Relaxed structures from a DFT study of Sn in place of Nb at the 180° domain wall on (11-20) in R3c LiNbO3

They can include metastable forms and reference structures, such as a clean host or a free molecule. Learned potentials proposed many of the starting structures, and made any amorphous part.

The defect with the wall at one place (Li44Nb43O132Sn, charge -1), relaxed in r2SCAN+rVV10:
220
Lattice="9.2254 2.9541 0 -9.2254 5.9081 0 4.6119 1.4767 28.1051" pbc="T T T"
O -1.568 2.254 0.288
O 3.053 4.892 0.333
O -6.181 5.207 0.288
O -1.559 7.846 0.333
O 3.158 2.044 0.62
O -1.455 4.998 0.619
Nb 4.097 3.544 1.241
Nb -0.516 6.497 1.241
Nb -2.798 3.513 1.307
Li 0.197 3.573 1.331
Li 7.055 3.571 1.291
Nb -7.407 6.466 1.313
Li -4.416 6.526 1.333
Li 2.443 6.524 1.293
O 5.475 4.984 1.958
O 0.863 7.937 1.958
O 5.463 2.272 2.207
O 0.85 5.225 2.207
O 0.893 1.933 2.255
O -3.72 4.886 2.256
O -1.409 3.389 2.816
O -6.02 6.34 2.817
O 3.194 3.748 2.924
O -1.418 6.702 2.924
O 7.798 3.5 3.152
O 3.187 6.452 3.156
Nb -0.512 2.028 3.83
Li 2.51 2.07 3.818
Nb -5.119 4.976 3.836
Li -2.106 5.023 3.825
Nb 1.782 4.992 3.835
Li 4.778 4.979 3.847
Nb -2.83 7.948 3.834
Li 0.161 7.93 3.843
O 0.89 3.485 4.5
O -3.72 6.44 4.499
O 0.894 0.765 4.72
O -3.715 3.724 4.731
O 5.528 3.389 4.83
O 0.916 6.344 4.829
O 3.217 4.87 5.393
O -1.395 7.826 5.393
O -1.411 2.241 5.461
O -6.022 5.2 5.465
O 3.207 2.007 5.709
O -1.403 4.962 5.712
Nb 1.78 0.581 6.389
Nb -2.821 3.529 6.405
Li 0.17 3.534 6.404
Nb 4.088 3.523 6.389
Li 7.09 3.523 6.382
Li -4.436 6.489 6.394
Nb -0.523 6.48 6.389
Li 2.477 6.479 6.378
O 5.51 4.967 7.048
O 0.898 7.925 7.048
O 5.515 2.248 7.288
O 0.903 5.206 7.287
O 0.904 1.919 7.359
O -3.706 4.872 7.367
O -1.396 3.375 7.935
O -6.016 6.344 7.933
O 3.196 3.715 8.026
O -1.416 6.666 8.026
O 7.823 3.482 8.269
O 3.209 6.444 8.26
Li 2.467 2.035 8.947
Nb -5.147 5.004 8.948
Li -2.127 4.992 8.934
Li 4.783 5.018 8.949
Nb -0.513 2.026 8.968
Nb 6.392 2.057 8.954
Nb 1.78 5.014 8.95
Li 0.19 7.987 8.966
O 0.88 3.507 9.602
O -3.731 6.449 9.602
O 10.132 3.763 9.844
O 5.507 6.689 9.833
O 5.515 3.406 9.917
O 0.899 6.361 9.92
O 3.212 4.877 10.482
O -1.405 7.824 10.484
O 7.794 5.203 10.59
O 3.175 8.143 10.576
O 3.199 2.022 10.797
O -1.423 4.965 10.814
Nb 4.078 3.517 11.491
Li 7.097 3.52 11.514
Li 0.167 3.56 11.502
Li -4.441 6.536 11.506
Nb -0.531 6.469 11.494
Li 2.481 6.47 11.497
Nb 6.381 6.489 11.502
Nb 1.802 9.434 11.56
O 5.476 4.994 12.155
O 0.856 7.938 12.152
O 5.506 2.297 12.396
O 0.852 5.219 12.391
O 0.839 1.929 12.478
O -3.718 4.907 12.457
O -6.083 6.434 13.022
O -1.448 3.414 13.067
O 3.151 3.734 13.11
O -1.457 6.717 13.115
O 7.788 3.52 13.408
O 3.127 6.404 13.366
Li 2.501 2.119 14.02
Li -2.074 5.074 14.01
Nb 1.841 5.102 14.045
Li 4.758 5.063 14.013
Li 0.131 8.039 14.034
Sn 4.178 8 14.045
Nb 6.427 2.114 14.076
Nb 8.759 5.063 14.058
O 0.857 3.509 14.669
O -3.751 6.513 14.717
O 5.355 3.436 14.997
O 0.72 6.362 14.994
O 5.367 6.643 15.049
O 9.96 3.739 15.055
O -1.541 7.809 15.638
O 3.041 4.825 15.654
O 7.69 5.178 15.688
O 3.039 8.097 15.725
O 2.986 2.098 15.964
O -1.643 5.067 15.971
Li 8.308 3.537 16.62
Li 1.336 3.555 16.606
Nb 4.305 3.597 16.632
Li -3.284 6.516 16.647
Li 3.652 6.469 16.626
Nb 6.614 6.522 16.561
Nb -0.304 6.552 16.639
Nb 2.04 9.443 16.555
O 5.25 5.083 17.303
O 0.638 8.041 17.301
O 5.239 2.23 17.604
O 9.896 4.861 17.552
O 0.629 5.185 17.599
O 5.284 7.809 17.552
O 2.93 3.714 18.173
O -1.689 6.672 18.164
O 7.534 6.303 18.275
O 2.923 9.264 18.289
O 7.566 3.606 18.5
O 2.95 6.559 18.506
Li 3.614 2.078 19.148
Li -1.001 5.031 19.148
Nb 8.956 5.093 19.141
Nb 6.638 2.127 19.157
Nb 2.027 5.071 19.158
Li 5.96 5.102 19.169
Nb 4.335 8.046 19.157
Li 1.343 8.057 19.17
O 0.615 3.639 19.846
O -3.994 6.586 19.846
O 5.24 3.402 20.07
O 0.625 6.357 20.068
O 9.824 3.738 20.188
O 5.211 6.69 20.187
O 2.92 4.861 20.808
O 7.52 5.192 20.75
O -1.692 7.815 20.805
O 2.911 8.145 20.752
O 2.925 2.145 21.055
O -1.689 5.1 21.054
Li 1.343 3.589 21.726
Nb 4.341 3.59 21.72
Li 8.266 3.583 21.698
Li -3.265 6.542 21.726
Nb -0.27 6.543 21.717
Li 3.652 6.534 21.704
Nb 6.644 6.536 21.704
Nb 2.027 9.494 21.704
O 5.221 5.103 22.398
O 0.609 8.057 22.396
O 9.846 4.875 22.648
O 5.232 7.828 22.647
O 5.217 2.244 22.706
O 0.604 5.198 22.706
O 2.906 3.727 23.27
O -1.707 6.682 23.269
O 7.533 6.348 23.382
O 2.919 9.301 23.381
O 7.543 3.628 23.602
O 2.93 6.582 23.603
Li 3.652 2.137 24.26
Li -0.96 5.092 24.259
Nb 2.038 5.079 24.272
Li 5.923 5.05 24.286
Nb 8.938 5.094 24.273
Nb -2.575 8.033 24.27
Li 1.312 8.004 24.284
Nb 4.325 8.049 24.271
O 0.634 3.618 24.949
O -3.979 6.573 24.949
O 5.24 3.367 25.178
O 0.627 6.321 25.178
O 9.838 3.73 25.29
O 5.225 6.685 25.29
O 7.538 5.182 25.849
O 2.925 8.136 25.849
O 2.972 4.844 25.895
O -1.64 7.799 25.895
O 12.183 5.087 26.145
O 7.57 8.041 26.144
Li 1.378 3.542 26.811
Li 8.236 3.546 26.772
Nb 11.228 3.604 26.794
Li -3.237 6.497 26.813
Li 3.625 6.498 26.771
Nb 6.614 6.559 26.792
Nb 4.337 3.571 26.865
Nb -0.279 6.528 26.863
O 5.275 5.071 27.484
O 0.663 8.025 27.485
O 5.382 2.223 27.77
O 10.003 4.861 27.816
O 0.767 5.176 27.768
O 5.39 7.815 27.816

The defect with the wall at one place (Li44Nb43O132Sn, charge -1), relaxed in r2SCAN+rVV10:
220
Lattice="9.2254 2.9541 0 -9.2254 5.9081 0 4.6119 1.4767 28.1051" pbc="T T T"
O -1.571 2.261 0.295
O 3.051 4.896 0.335
O -6.184 5.213 0.294
O -1.562 7.85 0.335
O 3.152 2.048 0.621
O -1.461 5.003 0.619
Nb 4.096 3.545 1.24
Nb -0.52 6.501 1.241
Nb -2.807 3.516 1.3
Li 0.189 3.573 1.329
Li 7.054 3.577 1.289
Nb -7.417 6.468 1.304
Li -4.424 6.526 1.332
Li 2.441 6.531 1.293
O 5.472 4.987 1.96
O 0.858 7.939 1.959
O 5.455 2.272 2.208
O 0.843 5.227 2.207
O 0.889 1.936 2.259
O -3.724 4.889 2.261
O -1.414 3.395 2.818
O -6.025 6.344 2.819
O 3.189 3.754 2.925
O -1.423 6.707 2.925
O 7.79 3.504 3.154
O 3.18 6.457 3.158
Nb -0.519 2.035 3.823
Li 2.501 2.074 3.812
Nb -5.125 4.983 3.83
Li -2.115 5.026 3.821
Nb 1.775 4.994 3.832
Li 4.773 4.983 3.843
Li 0.157 7.933 3.838
Nb -2.836 7.951 3.833
O 0.886 3.488 4.501
O -3.724 6.444 4.501
O 0.887 0.765 4.72
O -3.721 3.724 4.732
O 5.518 3.391 4.832
O 0.907 6.345 4.831
O 3.208 4.877 5.397
O -1.404 7.833 5.397
O -1.414 2.245 5.461
O -6.025 5.205 5.465
O 3.198 2.014 5.708
O -1.411 4.968 5.713
Nb 1.775 0.582 6.382
Nb -2.826 3.529 6.401
Li 0.16 3.533 6.401
Nb 4.078 3.53 6.386
Li 7.084 3.532 6.38
Li -4.446 6.486 6.39
Nb -0.532 6.486 6.386
Li 2.471 6.488 6.375
O 5.507 4.964 7.048
O 0.896 7.925 7.047
O 5.502 2.247 7.291
O 0.891 5.205 7.289
O 0.9 1.92 7.356
O -3.708 4.872 7.365
O -1.397 3.373 7.933
O -6.019 6.346 7.93
O 3.194 3.721 8.033
O -1.418 6.673 8.032
O 7.814 3.478 8.273
O 3.199 6.44 8.262
Li 2.465 2.035 8.948
Nb 6.381 2.057 8.945
Nb -5.154 5.007 8.942
Li -2.127 4.993 8.929
Nb 1.768 5.018 8.945
Li 4.781 5.013 8.939
Nb -0.512 2.023 8.962
Li 0.197 7.988 8.958
O 0.879 3.507 9.601
O -3.732 6.445 9.6
O 10.131 3.758 9.838
O 5.504 6.678 9.826
O 5.506 3.4 9.928
O 0.885 6.356 9.928
O 3.198 4.884 10.502
O -1.422 7.832 10.506
O 7.795 5.206 10.583
O 3.175 8.145 10.565
O 3.202 2.029 10.802
O -1.425 4.973 10.818
Li 0.144 3.547 11.494
Nb 4.063 3.535 11.493
Li 7.091 3.543 11.513
Li -4.476 6.521 11.495
Nb -0.548 6.489 11.494
Li 2.482 6.494 11.504
Nb 6.374 6.49 11.491
Nb 11.015 3.539 11.569
O 5.493 4.979 12.157
O 0.86 7.927 12.155
O 5.51 2.275 12.408
O -3.724 4.907 12.439
O 0.854 5.204 12.394
O 0.846 1.942 12.459
O -1.434 3.407 13.049
O -6.07 6.419 13.001
O 3.182 3.705 13.142
O -1.431 6.689 13.151
O 7.808 3.505 13.414
O 3.154 6.37 13.363
Nb 1.807 5.071 14.015
Sn 4.164 7.971 14.034
Li 2.46 2.067 14.055
Nb 6.398 2.075 14.054
Li -2.114 5.005 14.062
Li 4.77 5.038 14.054
Nb 8.71 5.053 14.062
Li 0.15 8.006 14.061
O 0.882 3.504 14.685
O -3.742 6.485 14.735
O 10.092 3.756 14.969
O 5.504 6.68 14.969
O 5.492 3.411 15.07
O 0.859 6.351 15.065
O -1.439 7.837 15.638
O 3.165 4.875 15.651
O 7.772 5.24 15.694
O 3.128 8.169 15.756
O 3.172 2.031 15.948
O -1.448 4.986 15.95
Nb 4.1 3.526 16.593
Li 0.212 3.584 16.553
Li 7.113 3.576 16.568
Li -4.444 6.54 16.599
Nb -0.504 6.48 16.601
Li 2.507 6.499 16.579
Nb 6.408 6.491 16.644
Nb 1.848 9.359 16.574
O 5.465 4.995 17.278
O 0.817 7.953 17.293
O 5.36 2.256 17.61
O 10.008 4.892 17.553
O 0.751 5.215 17.597
O 5.369 7.849 17.566
O 3.076 3.698 18.244
O 7.687 6.319 18.206
O -1.548 6.641 18.244
O 3.071 9.281 18.231
O 7.599 3.589 18.524
O 2.979 6.543 18.53
Nb 2.02 5.05 19.144
Nb 8.98 5.069 19.12
Nb -2.591 8.006 19.134
Li 3.668 2.058 19.189
Li -0.94 4.995 19.196
Li 5.967 5.034 19.219
Li 1.324 7.993 19.215
Nb 4.311 8.048 19.188
O 0.656 3.61 19.851
O -3.954 6.563 19.865
O 5.287 3.372 20.108
O 0.672 6.326 20.106
O 9.86 3.71 20.175
O 5.245 6.666 20.176
O 7.552 5.197 20.725
O 2.937 8.144 20.74
O 2.941 4.836 20.826
O -1.669 7.793 20.822
O 2.953 2.127 21.06
O -1.659 5.085 21.06
Li 1.35 3.609 21.728
Nb 4.346 3.604 21.727
Li 8.258 3.572 21.683
Li 3.653 6.516 21.704
Nb 6.657 6.533 21.689
Li -3.245 6.556 21.737
Nb -0.271 6.561 21.726
Nb 2.029 9.506 21.713
O 5.242 5.102 22.406
O 0.631 8.055 22.408
O 9.864 4.869 22.641
O 5.248 7.826 22.643
O 5.218 2.242 22.729
O 0.605 5.199 22.728
O 2.913 3.718 23.285
O -1.7 6.672 23.285
O 7.545 6.335 23.375
O 2.931 9.293 23.378
O 7.555 3.621 23.6
O 2.941 6.577 23.604
Li 3.665 2.131 24.262
Li -0.954 5.083 24.256
Nb 2.036 5.078 24.264
Li 5.939 5.056 24.289
Nb 8.941 5.094 24.271
Nb -2.576 8.033 24.265
Li 1.328 8.005 24.292
Nb 4.339 8.044 24.266
O 0.636 3.613 24.953
O -3.977 6.569 24.955
O 5.248 3.372 25.187
O 0.635 6.325 25.188
O 9.841 3.729 25.289
O 5.23 6.681 25.289
O 7.542 5.186 25.845
O 2.928 8.14 25.847
O 2.967 4.844 25.901
O -1.644 7.8 25.901
O 12.184 5.088 26.147
O 7.571 8.041 26.145
Li 1.372 3.547 26.811
Li 8.233 3.55 26.772
Nb 11.229 3.604 26.791
Li -3.244 6.502 26.812
Li 3.619 6.503 26.769
Nb 6.616 6.561 26.797
Nb 4.329 3.583 26.858
Nb -0.285 6.539 26.857
O 5.276 5.074 27.487
O 0.662 8.029 27.488
O 5.372 2.227 27.773
O 9.999 4.864 27.817
O 0.758 5.18 27.771
O 5.388 7.817 27.815
